Relaxed surfaces of MnCoAs2 (P-3m1)

Miller indices refer to the conventional cell with roughly a = 3.7 Å, c = 5.3 Å. A slab's termination, or an adsorbate's site, needn't be the most stable one. Unless it was free, the lattice is the bulk crystal's, which may come from another functional.

A (01-11) slab (16 As, 8 Co and 8 Mn atoms, net moment 34.9 μB), relaxed in r2SCAN:
32
Lattice="3.7021 0 0 0 12.2262 0 0 0 25.1991" pbc="T T F"
As 1.851 1.713 8.168
As 1.851 10.439 8.226
As 0 4.362 8.379
Mn 0 12.128 8.355
As 0 7.807 8.708
Mn 1.851 6.184 8.768
Co 0 2.122 9.502
Co 0 9.964 9.757
Co 1.851 3.877 9.911
As 0 12.126 10.923
Mn 1.851 1.701 11.242
As 1.851 5.935 11.256
Mn 0 7.771 11.251
As 1.851 9.613 11.265
As 0 3.538 11.439
Co 1.851 11.697 12.452
Co 0 5.574 12.747
As 1.851 1.506 13.76
As 0 7.657 13.934
Mn 1.851 9.5 13.948
As 0 11.335 13.943
Mn 0 3.344 13.957
As 1.851 5.145 14.276
Co 0 1.167 15.288
Co 1.851 7.307 15.442
Co 1.851 2.923 15.697
Mn 0 11.087 16.431
As 1.851 9.464 16.491
As 1.851 0.682 16.82
Mn 1.851 5.143 16.844
As 0 3.331 17.031
As 0 6.832 16.973

A (01-11) slab (8 As, 4 Co and 4 Mn atoms, net moment 17.3 μB), relaxed in r2SCAN with the first 8 atoms held:
16
Lattice="3.7021 0 0 -1.8511 6.1131 0 0 0 23.9656" pbc="T T F"
Co 1.851 3.897 9.87
As 1.851 5.97 11.103
Mn 1.851 1.682 11.235
As 0 3.506 11.366
Co 0 5.579 12.6
As 1.851 1.539 13.833
Mn 0 3.363 13.964
As 1.851 5.187 14.096
Co 0 2.319 7.326
As 0.001 4.485 8.262
Mn 0.001 0.058 8.613
As 1.851 1.829 8.59
Co 0 1.116 15.377
As -0.001 3.226 16.487
Mn 1.85 4.861 16.527
As 1.85 0.512 16.81

A (02-21) slab (28 As, 14 Co and 14 Mn atoms, net moment 59.8 μB), relaxed in r2SCAN:
56
Lattice="3.7021 0 0 0 21.7845 0 0 0 25.0043" pbc="T T F"
As 1.851 20.087 7.249
As 0 9.21 7.552
Mn 0 21.776 7.693
As 1.851 1.802 7.985
Mn 1.851 10.954 8.147
As 0 12.525 8.582
Co 0 19.453 8.622
As 0 4.293 8.798
Co 1.851 8.515 8.847
As 1.851 15.282 8.794
Co 0 1.823 9.408
Mn 0 16.882 9.494
Mn 1.851 5.911 9.616
As 1.851 18.596 9.857
As 0 7.609 10.039
Co 0 14.359 10.088
Co 1.851 3.427 10.194
As 0 21.176 10.266
As 1.851 10.097 10.555
Mn 0 11.852 11.013
Mn 1.851 1.011 11.054
As 1.851 13.631 11.451
As 0 2.735 11.612
Co 1.851 20.297 11.606
Co 0 9.325 11.833
As 0 16.031 11.857
As 1.851 5.094 12.05
Mn 1.851 17.786 12.391
Mn 0 6.83 12.613
As 0 19.522 12.954
As 1.851 8.585 13.148
Co 1.851 15.291 13.172
As 1.851 0.096 13.392
Co 0 4.319 13.398
As 0 10.985 13.553
Mn 0 1.821 13.95
Mn 1.851 12.764 13.992
As 0 14.519 14.449
As 1.851 3.44 14.739
Co 0 21.189 14.81
Co 1.851 10.257 14.916
As 1.851 17.007 14.966
As 0 6.019 15.147
Mn 0 18.704 15.388
Mn 1.851 7.734 15.511
Co 1.851 1.008 15.596
As 0 9.334 16.21
Co 0 16.101 16.157
As 1.851 20.323 16.207
Co 1.851 5.163 16.382
As 1.851 12.091 16.423
Mn 0 13.661 16.857
As 0 1.029 17.019
Mn 1.851 2.84 17.311
As 1.851 15.406 17.452
As 0 4.528 17.755

A (10-10) slab (8 As, 4 Co and 4 Mn atoms, net moment 16.7 μB), relaxed in r2SCAN:
16
Lattice="3.7021 0 0 0 5.2049 0 0 0 26.0358" pbc="T T F"
As 0 3.71 7.222
Mn 1.851 0.004 8.259
Co 1.851 2.71 8.305
As 0 1.498 9.21
As 1.851 3.719 10.402
Mn 0 0.02 11.419
Co 0 2.614 11.424
As 1.851 1.483 12.474
As 0 3.722 13.562
Co 1.851 2.591 14.612
Mn 1.851 5.184 14.617
As 0 1.486 15.634
As 1.851 3.707 16.825
Co 0 2.495 17.731
Mn 0 5.2 17.776
As 1.851 1.495 18.814

A (01-12) slab (12 As, 6 Co and 6 Mn atoms, net moment 26 μB), relaxed in r2SCAN:
24
Lattice="3.7021 0 0 0 8.2588 0 0 0 25.3409" pbc="T T F"
As 1.851 1.831 7.189
Mn 0 0.191 7.693
Co 1.851 4.149 7.772
As 1.851 6.583 7.962
As 0 4.309 9.158
Mn 1.851 2.478 9.639
Co 0 6.658 9.643
As 0 0.748 10.178
As 1.851 6.761 11.141
Co 1.851 0.857 11.696
Mn 0 5.007 11.664
As 1.851 3.235 12.107
As 0 0.952 13.234
Co 0 3.331 13.645
Mn 1.851 7.44 13.676
As 0 5.685 14.2
As 1.851 3.439 15.163
Mn 0 1.71 15.701
Co 1.851 5.789 15.698
As 1.851 8.137 16.183
As 0 5.863 17.379
Co 0 0.039 17.569
Mn 1.851 3.996 17.648
As 0 2.356 18.152
